Relaxed structures from a DFT study of interstitial Cu at the coherent twin boundary on (111) in SiC (F-43m)

They can include metastable forms and reference structures, such as a clean host or a free molecule. Learned potentials proposed many of the starting structures, and made any amorphous part.

A guest at one site (C168CuSi168, charge +1), relaxed in r2SCAN:
337
Lattice="9.2414 -5.3355 0 0 10.671 0 0 0 35.2273" pbc="T T T"
Si 4.621 -2.666 0.008
Si 7.701 -2.669 0.008
Si 3.08 -0.003 0.016
Si 6.168 -0.004 0.017
Si 1.537 2.67 0.016
Si 4.623 2.669 0.016
Si 7.7 2.666 0.008
Si 0.001 5.336 0.008
Si 3.08 5.344 0.017
Si 6.159 5.336 0.008
Si 9.234 5.331 0.017
Si 1.539 8.005 0.008
C 4.621 -2.667 1.888
C 7.701 -2.668 1.888
C 3.08 -0.001 1.893
C 6.164 -0.002 1.894
C 1.539 2.668 1.893
C 4.621 2.668 1.893
C 7.7 2.667 1.888
C 0.001 5.335 1.888
C 3.08 5.339 1.894
C 6.16 5.335 1.888
C 9.238 5.334 1.894
C 1.54 8.004 1.888
Si 6.161 -3.557 2.52
Si 9.24 -3.558 2.523
Si 4.621 -0.89 2.523
Si 7.703 -0.891 2.523
Si 3.08 1.779 2.523
Si 6.162 1.778 2.523
Si 1.54 4.448 2.523
Si 4.62 4.448 2.523
Si 7.699 4.445 2.523
Si 0 7.114 2.52
Si 3.08 7.117 2.523
Si 1.539 9.781 2.523
C 6.161 -3.557 4.401
C 1.539 -0.889 4.403
C 4.621 -0.889 4.403
C 7.702 -0.89 4.403
C -0.001 1.778 4.403
C 3.08 1.779 4.403
C 6.161 1.778 4.403
C 1.54 4.447 4.403
C 4.62 4.447 4.403
C 7.7 4.446 4.403
C 0 7.114 4.401
C 3.08 7.115 4.403
Si 7.7 -4.447 5.032
Si 3.08 -1.778 5.033
Si 6.161 -1.779 5.032
Si 1.54 0.889 5.032
Si 4.621 0.889 5.032
Si 7.701 0.889 5.032
Si 0 3.557 5.033
Si 3.08 3.557 5.032
Si 6.16 3.557 5.033
Si 1.54 6.225 5.032
Si 4.62 6.225 5.032
Si -0.001 8.892 5.032
C 7.701 -4.446 6.913
C 3.08 -1.778 6.914
C 6.161 -1.779 6.913
C 1.54 0.889 6.914
C 4.62 0.889 6.914
C 7.701 0.889 6.913
C 0 3.557 6.914
C 3.08 3.557 6.914
C 6.16 3.557 6.914
C 1.54 6.225 6.913
C 4.62 6.225 6.913
C -0.001 8.892 6.913
Si 4.62 -2.668 7.546
Si 7.701 -2.668 7.546
Si 0 0 7.546
Si 3.08 0 7.547
Si 6.161 0 7.546
Si 1.54 2.668 7.547
Si 4.62 2.668 7.547
Si 7.701 2.668 7.546
Si 0 5.336 7.546
Si 3.08 5.336 7.546
Si 6.16 5.336 7.546
Si 1.54 8.003 7.546
C 4.62 -2.668 9.435
C 7.701 -2.668 9.435
C 0 0 9.435
C 3.08 0 9.436
C 6.161 0 9.435
C 1.54 2.668 9.436
C 4.62 2.668 9.436
C 7.701 2.668 9.435
C 0 5.335 9.435
C 3.08 5.336 9.435
C 6.161 5.336 9.435
C 1.54 8.003 9.435
Si 7.701 -4.446 10.06
Si 3.08 -1.779 10.06
Si 6.161 -1.779 10.06
Si 1.54 0.889 10.06
Si 4.62 0.889 10.06
Si 7.701 0.889 10.06
Si 0 3.557 10.06
Si 3.08 3.557 10.06
Si 6.161 3.557 10.06
Si 1.54 6.225 10.06
Si 4.62 6.225 10.06
Si 0 8.892 10.06
C 7.701 -4.446 11.945
C 3.08 -1.779 11.945
C 6.161 -1.779 11.945
C 1.54 0.889 11.945
C 4.62 0.889 11.945
C 7.701 0.889 11.945
C 0 3.557 11.945
C 3.08 3.557 11.945
C 6.161 3.557 11.945
C 1.54 6.225 11.945
C 4.62 6.225 11.945
C 0 8.892 11.945
Si 6.161 -3.557 12.57
Si 1.54 -0.889 12.57
Si 4.62 -0.889 12.57
Si 7.701 -0.889 12.57
Si 0 1.778 12.57
Si 3.08 1.778 12.57
Si 6.161 1.778 12.57
Si 1.54 4.446 12.57
Si 4.62 4.446 12.57
Si 7.701 4.446 12.57
Si 0 7.114 12.57
Si 3.08 7.114 12.57
C 6.161 -3.557 14.457
C 1.54 -0.889 14.457
C 4.62 -0.889 14.457
C 7.701 -0.889 14.457
C 0 1.779 14.457
C 3.08 1.778 14.458
C 6.161 1.779 14.457
C 1.54 4.446 14.457
C 4.62 4.446 14.457
C 7.701 4.446 14.457
C 0 7.114 14.457
C 3.08 7.114 14.457
Si 4.62 -2.668 15.08
Si 7.701 -2.668 15.08
Si 0 0 15.08
Si 3.08 0 15.08
Si 6.16 0 15.08
Si 1.54 2.668 15.08
Si 4.62 2.668 15.08
Si 7.701 2.668 15.08
Si 0 5.335 15.08
Si 3.08 5.335 15.08
Si 6.161 5.335 15.08
Si 1.54 8.003 15.08
C 4.62 -2.668 16.969
C 7.701 -2.668 16.969
C 0 0 16.969
C 3.08 0 16.97
C 6.16 0 16.969
C 1.54 2.668 16.97
C 4.62 2.668 16.97
C 7.701 2.668 16.969
C 0 5.335 16.969
C 3.08 5.335 16.969
C 6.161 5.335 16.969
C 1.54 8.003 16.969
Si 7.701 -4.446 17.59
Si 3.08 -1.779 17.59
Si 6.16 -1.778 17.59
Si 1.54 0.889 17.591
Si 4.62 0.889 17.591
Si 7.7 0.889 17.59
Si 0 3.557 17.59
Si 3.08 3.557 17.591
Si 6.161 3.557 17.59
Si 1.54 6.224 17.59
Si 4.62 6.224 17.59
Si 0 8.893 17.59
C 7.701 -4.446 19.481
C 3.08 -1.778 19.482
C 6.16 -1.778 19.481
C 1.54 0.889 19.483
C 4.62 0.889 19.483
C 7.7 0.889 19.481
C 0 3.557 19.482
C 3.08 3.556 19.483
C 6.16 3.557 19.482
C 1.54 6.224 19.481
C 4.62 6.224 19.481
C 0 8.893 19.481
Si 6.161 -3.557 20.098
Si 1.54 -0.889 20.102
Si 4.62 -0.889 20.102
Si 7.701 -0.889 20.1
Si 0 1.778 20.102
Si 3.08 1.778 20.104
Si 6.161 1.778 20.102
Si 1.54 4.446 20.102
Si 4.62 4.446 20.102
Si 7.701 4.446 20.1
Si 0 7.114 20.098
Si 3.08 7.114 20.1
C 6.161 -3.557 21.989
C 9.24 -3.557 21.996
C 4.621 -0.89 21.996
C 7.701 -0.89 21.993
C 3.08 1.778 22.001
C 6.161 1.778 21.996
C 1.54 4.447 21.996
C 4.621 4.447 21.996
C 7.7 4.446 21.993
C 0 7.114 21.989
C 3.08 7.114 21.993
C 1.539 9.781 21.996
Si 7.698 -2.669 22.609
Si 3.08 -0.003 22.614
Si 6.163 -0.001 22.613
Si 9.24 0.003 22.609
Si 1.538 2.669 22.614
Si 4.623 2.669 22.613
Si 7.704 2.667 22.609
Si 3.08 5.338 22.613
Si 6.162 5.338 22.609
Si 9.239 5.334 22.613
Si 1.538 8.001 22.609
Si 4.622 8.001 22.609
C 7.693 -2.668 24.502
C 3.08 -0.007 24.513
C 6.164 -0.002 24.506
C 9.238 0.007 24.502
C 1.534 2.671 24.513
C 4.626 2.671 24.513
C 7.708 2.667 24.502
C 3.08 5.339 24.506
C 6.164 5.342 24.502
C 9.238 5.334 24.506
C 1.536 7.997 24.502
C 4.624 7.997 24.502
Si 7.703 -4.443 25.136
Si 6.156 -1.779 25.136
Si 9.221 -1.767 25.107
Si 1.534 0.886 25.123
Si 4.626 0.886 25.123
Si 7.699 0.893 25.136
Si 3.08 3.563 25.123
Si 6.181 3.568 25.107
Si 1.537 6.221 25.136
Si 4.623 6.221 25.136
Si 0.004 8.892 25.136
Si 3.08 8.869 25.107
C 7.707 -4.433 27.038
C 6.146 -1.78 27.038
C 9.159 -1.731 27.005
C 1.516 0.876 27.018
C 4.644 0.876 27.018
C 7.695 0.902 27.038
C 3.08 3.584 27.018
C 6.243 3.604 27.006
C 1.531 6.213 27.038
C 4.629 6.213 27.038
C 3.08 8.797 27.005
C 0.014 8.891 27.038
Si 3.08 -0.174 27.597
Si 1.389 2.755 27.597
Si 4.771 2.755 27.597
Si 7.668 -2.667 27.673
Si 6.169 -0.005 27.673
Si 9.224 0.027 27.673
Si 7.733 2.669 27.673
Si 3.08 5.346 27.673
Si 9.232 5.33 27.673
Si 6.178 5.363 27.673
Si 1.525 7.975 27.673
Si 4.635 7.975 27.673
Cu 3.08 1.778 28.346
C 7.696 -2.666 29.559
C -0.001 0 29.561
C 3.08 -0.031 29.585
C 6.161 0 29.561
C 9.237 0.003 29.559
C 1.513 2.683 29.585
C 4.647 2.683 29.585
C 7.706 2.67 29.559
C 3.08 5.336 29.561
C 6.165 5.339 29.559
C 1.539 7.998 29.559
C 4.621 7.998 29.559
Si 6.161 -3.557 30.199
Si 9.227 -3.561 30.204
Si 4.631 -0.9 30.204
Si 7.701 -0.889 30.198
Si 6.175 1.774 30.204
Si 7.701 4.446 30.198
Si 1.536 4.461 30.204
Si 4.624 4.461 30.204
Si 0 7.114 30.199
Si 3.08 7.114 30.198
Si 1.529 9.771 30.204
Si 3.08 1.779 30.411
C 6.161 -3.557 32.082
C 9.239 -3.56 32.089
C 4.624 -0.889 32.089
C 7.703 -0.89 32.081
C 6.162 1.776 32.089
C 1.541 4.449 32.089
C 4.619 4.449 32.089
C 7.699 4.445 32.081
C 0 7.114 32.082
C 3.08 7.116 32.081
C 1.536 9.782 32.089
C 3.08 1.778 32.202
Si 3.08 -1.779 32.721
Si 6.165 -1.781 32.721
Si 7.705 0.886 32.721
Si -0.001 3.557 32.721
Si 6.161 3.557 32.721
Si 9.237 3.555 32.721
Si 1.54 6.23 32.721
Si 4.62 6.23 32.721
Si 7.697 6.222 32.721
Si 1.515 0.875 32.755
Si 4.645 0.875 32.755
Si 3.08 3.586 32.755
C 3.08 -1.778 34.601
C 6.163 -1.779 34.602
C 1.533 0.885 34.621
C 4.627 0.885 34.621
C 7.703 0.888 34.602
C 0 3.557 34.601
C 3.08 3.565 34.621
C 6.16 3.557 34.601
C 9.239 3.556 34.602
C 1.54 6.227 34.602
C 4.62 6.227 34.602
C 7.699 6.223 34.602

A guest at one site (C168CuSi168, charge +1), relaxed in r2SCAN:
337
Lattice="9.2414 -5.3355 0 0 10.671 0 0 0 35.2273" pbc="T T T"
C 7.696 -2.664 1.865
C 0 0.001 1.868
C 3.079 -0.005 1.859
C 6.159 0.001 1.868
C 9.235 0.003 1.865
C 1.534 2.671 1.859
C 4.625 2.671 1.859
C 7.704 2.671 1.865
C 3.079 5.335 1.868
C 6.165 5.338 1.865
C 1.54 7.998 1.865
C 4.619 7.998 1.865
Si 3.079 1.779 2.449
Si 6.16 -3.557 2.49
Si 9.233 -3.553 2.476
Si 4.62 -0.897 2.476
Si 7.699 -0.888 2.491
Si 6.167 1.783 2.476
Si 9.24 1.779 2.49
Si 7.701 4.448 2.491
Si 1.532 4.451 2.476
Si 4.627 4.451 2.476
Si 3.079 7.113 2.491
Si 1.539 9.774 2.476
C 3.08 1.779 4.304
C 6.16 -3.556 4.387
C 9.214 -3.549 4.375
C 4.627 -0.916 4.375
C 7.7 -0.889 4.389
C 6.187 1.787 4.375
C 7.7 4.447 4.389
C 1.519 4.466 4.375
C 4.64 4.466 4.375
C -0.001 7.115 4.387
C 3.08 7.115 4.389
C 1.533 9.756 4.375
Si 1.455 0.841 4.945
Si 4.705 0.841 4.945
Si 3.08 3.655 4.945
Si 6.171 -1.789 5.019
Si 9.236 -1.775 5.016
Si 7.715 0.887 5.019
Si 9.23 3.546 5.019
Si 6.165 3.561 5.016
Si 1.535 6.24 5.019
Si 4.625 6.24 5.019
Si 7.686 6.222 5.019
Si 3.08 8.887 5.016
Cu 3.08 1.779 6.27
C 6.162 -1.783 6.91
C 9.218 -1.764 6.908
C 1.477 0.853 6.938
C 4.684 0.853 6.938
C 7.707 0.891 6.91
C 3.08 3.631 6.938
C 6.184 3.571 6.908
C 9.24 3.552 6.91
C 1.536 6.23 6.91
C 4.625 6.23 6.91
C 7.695 6.227 6.91
C 3.08 8.866 6.908
Si 4.63 -2.674 7.553
Si 7.691 -2.672 7.553
Si 3.081 -0.094 7.62
Si 6.192 -0.017 7.561
Si 9.24 0.012 7.553
Si 1.458 2.716 7.62
Si 4.703 2.716 7.62
Si 7.712 2.664 7.553
Si 6.162 5.348 7.553
Si 9.21 5.318 7.561
Si 3.08 5.372 7.561
Si 1.531 7.997 7.553
C 4.622 -2.666 9.443
C 7.702 -2.668 9.443
C 6.169 -0.004 9.446
C 7.701 2.667 9.443
C 0.002 5.337 9.443
C 3.081 5.345 9.446
C 6.16 5.337 9.443
C 9.234 5.332 9.446
C 1.54 8.005 9.443
C 3.081 -0.006 9.472
C 1.535 2.672 9.472
C 4.627 2.672 9.472
Si 7.699 -4.445 10.081
Si 6.163 -1.78 10.081
Si 9.23 -1.771 10.092
Si 1.53 0.884 10.086
Si 4.632 0.884 10.086
Si 7.704 0.89 10.081
Si 3.081 3.57 10.086
Si 6.173 3.564 10.092
Si 1.539 6.228 10.081
Si 4.623 6.228 10.081
Si -0.001 8.891 10.081
Si 3.081 8.88 10.092
C 7.701 -4.445 11.959
C 6.162 -1.779 11.959
C 9.239 -1.776 11.965
C 1.539 0.889 11.961
C 4.624 0.889 11.961
C 7.703 0.89 11.959
C 3.081 3.56 11.961
C 6.165 3.56 11.965
C 1.54 6.226 11.959
C 4.622 6.226 11.959
C 0.001 8.892 11.959
C 3.081 8.889 11.965
Si 6.162 -3.556 12.594
Si 9.24 -3.556 12.595
Si 4.623 -0.89 12.595
Si 7.7 -0.887 12.596
Si 3.081 1.779 12.592
Si 6.164 1.779 12.595
Si 1.54 4.448 12.595
Si 4.623 4.448 12.595
Si 7.705 4.448 12.596
Si 0.001 7.115 12.594
Si 3.081 7.112 12.596
Si 1.54 9.781 12.595
C 6.162 -3.557 14.473
C 1.541 -0.889 14.473
C 4.622 -0.889 14.473
C 7.701 -0.888 14.474
C 0.001 1.779 14.473
C 3.082 1.779 14.471
C 6.163 1.779 14.473
C 1.541 4.447 14.473
C 4.622 4.447 14.473
C 7.704 4.447 14.474
C 0.001 7.114 14.473
C 3.082 7.113 14.474
Si 4.622 -2.668 15.106
Si 7.702 -2.667 15.106
Si 0.002 0.001 15.106
Si 3.082 0 15.105
Si 6.162 0.001 15.106
Si 1.542 2.668 15.105
Si 4.622 2.668 15.105
Si 7.703 2.668 15.106
Si 0.001 5.336 15.106
Si 3.082 5.335 15.106
Si 6.163 5.336 15.106
Si 1.542 8.003 15.106
C 4.622 -2.668 16.985
C 7.703 -2.667 16.985
C 0.002 0 16.986
C 3.082 0 16.985
C 6.162 0 16.986
C 1.542 2.668 16.985
C 4.622 2.668 16.985
C 7.703 2.668 16.985
C 0.001 5.336 16.985
C 3.082 5.335 16.986
C 6.162 5.336 16.985
C 1.542 8.003 16.985
Si 7.703 -4.446 17.616
Si 3.082 -1.778 17.616
Si 6.162 -1.778 17.616
Si 1.542 0.89 17.616
Si 4.622 0.89 17.616
Si 7.703 0.889 17.616
Si 0.002 3.557 17.616
Si 3.082 3.557 17.616
Si 6.162 3.557 17.616
Si 1.542 6.225 17.616
Si 4.622 6.225 17.616
Si 0.002 8.893 17.616
C 7.702 -4.446 19.498
C 3.082 -1.778 19.497
C 6.162 -1.778 19.498
C 1.542 0.889 19.497
C 4.622 0.889 19.497
C 7.702 0.889 19.498
C 0.001 3.557 19.497
C 3.082 3.557 19.497
C 6.162 3.557 19.497
C 1.542 6.225 19.498
C 4.622 6.225 19.498
C 0.001 8.893 19.498
Si 6.162 -3.557 20.126
Si 1.542 -0.889 20.126
Si 4.622 -0.889 20.126
Si 7.702 -0.889 20.126
Si 0.001 1.779 20.126
Si 3.082 1.779 20.126
Si 6.162 1.779 20.126
Si 1.542 4.446 20.126
Si 4.622 4.446 20.126
Si 7.702 4.446 20.126
Si 0.001 7.114 20.126
Si 3.082 7.114 20.126
C 6.162 -3.557 22.01
C 1.541 -0.889 22.01
C 4.622 -0.889 22.01
C 7.702 -0.889 22.01
C 0.001 1.778 22.01
C 3.081 1.778 22.01
C 6.162 1.778 22.01
C 1.541 4.446 22.01
C 4.622 4.446 22.01
C 7.702 4.446 22.01
C 0.001 7.114 22.01
C 3.081 7.114 22.01
Si 4.622 -2.668 22.636
Si 7.702 -2.668 22.636
Si 0.001 0 22.636
Si 3.081 0 22.636
Si 6.162 0 22.636
Si 1.541 2.668 22.636
Si 4.622 2.668 22.636
Si 7.702 2.668 22.636
Si 0.001 5.335 22.636
Si 3.081 5.335 22.636
Si 6.162 5.335 22.636
Si 1.541 8.003 22.636
C 4.621 -2.668 24.521
C 7.701 -2.668 24.521
C 0 0 24.521
C 3.081 0 24.521
C 6.161 0 24.521
C 1.541 2.668 24.521
C 4.621 2.668 24.521
C 7.701 2.668 24.521
C 0 5.335 24.521
C 3.081 5.335 24.521
C 6.161 5.335 24.521
C 1.541 8.003 24.521
Si 7.701 -4.446 25.151
Si 3.081 -1.779 25.151
Si 6.161 -1.779 25.151
Si 1.54 0.889 25.151
Si 4.621 0.889 25.151
Si 7.701 0.889 25.151
Si 0 3.557 25.151
Si 3.081 3.557 25.151
Si 6.161 3.557 25.151
Si 1.54 6.225 25.151
Si 4.621 6.225 25.151
Si 0 8.892 25.151
C 7.701 -4.446 27.043
C 3.08 -1.779 27.043
C 6.161 -1.779 27.043
C 1.54 0.889 27.043
C 4.62 0.889 27.043
C 7.701 0.889 27.043
C 0 3.557 27.043
C 3.08 3.557 27.043
C 6.161 3.557 27.043
C 1.54 6.225 27.043
C 4.62 6.225 27.043
C 0 8.892 27.043
Si 4.62 -2.668 27.665
Si 7.701 -2.668 27.665
Si 0 0 27.665
Si 3.08 0 27.664
Si 6.16 0 27.665
Si 1.54 2.668 27.664
Si 4.62 2.668 27.664
Si 7.701 2.668 27.665
Si 0 5.335 27.665
Si 3.08 5.335 27.665
Si 6.161 5.335 27.665
Si 1.54 8.003 27.665
C 4.62 -2.668 29.553
C 7.7 -2.668 29.553
C -0.001 0 29.553
C 3.08 0 29.553
C 6.16 0 29.553
C 9.24 0 29.553
C 1.539 2.668 29.553
C 4.62 2.668 29.553
C 7.7 2.668 29.553
C 3.08 5.335 29.553
C 6.16 5.336 29.553
C 1.539 8.003 29.553
Si 6.16 -3.557 30.176
Si 9.24 -3.557 30.175
Si 1.539 -0.889 30.175
Si 4.62 -0.889 30.175
Si 7.7 -0.889 30.175
Si 3.079 1.778 30.175
Si 6.16 1.779 30.175
Si 9.24 1.778 30.176
Si 1.539 4.446 30.175
Si 4.62 4.446 30.175
Si 7.701 4.446 30.175
Si 3.079 7.114 30.175
C 6.16 -3.557 32.067
C 9.24 -3.557 32.066
C 1.539 -0.889 32.066
C 4.619 -0.889 32.066
C 7.699 -0.889 32.066
C 3.079 1.779 32.066
C 6.16 1.779 32.066
C 9.24 1.779 32.067
C 1.539 4.446 32.066
C 4.62 4.446 32.066
C 7.701 4.447 32.066
C 3.079 7.113 32.066
Si 7.7 -4.446 32.686
Si 6.159 -1.778 32.686
Si 9.239 -1.778 32.685
Si 1.539 0.889 32.685
Si 4.62 0.889 32.685
Si 7.699 0.89 32.686
Si 3.079 3.557 32.685
Si 6.161 3.558 32.685
Si 1.539 6.224 32.686
Si 4.62 6.224 32.686
Si -0.001 8.893 32.686
Si 3.079 8.891 32.685
C 7.701 -4.445 34.58
C 6.158 -1.778 34.58
C 9.237 -1.777 34.578
C 1.539 0.889 34.578
C 4.62 0.889 34.578
C 7.699 0.891 34.58
C 3.079 3.558 34.578
C 6.162 3.559 34.578
C 1.538 6.223 34.58
C 4.62 6.223 34.58
C 0 8.893 34.58
C 3.079 8.89 34.578
Si 9.24 -5.335 35.199
Si 7.698 -2.666 35.198
Si 3.079 -0.003 35.192
Si 6.159 0 35.199
Si 9.238 0.001 35.198
Si 1.536 2.67 35.192
Si 4.622 2.67 35.192
Si 7.702 2.67 35.198
Si 3.079 5.336 35.199
Si 6.162 5.337 35.198
Si 1.539 8.001 35.198
Si 4.619 8.001 35.198
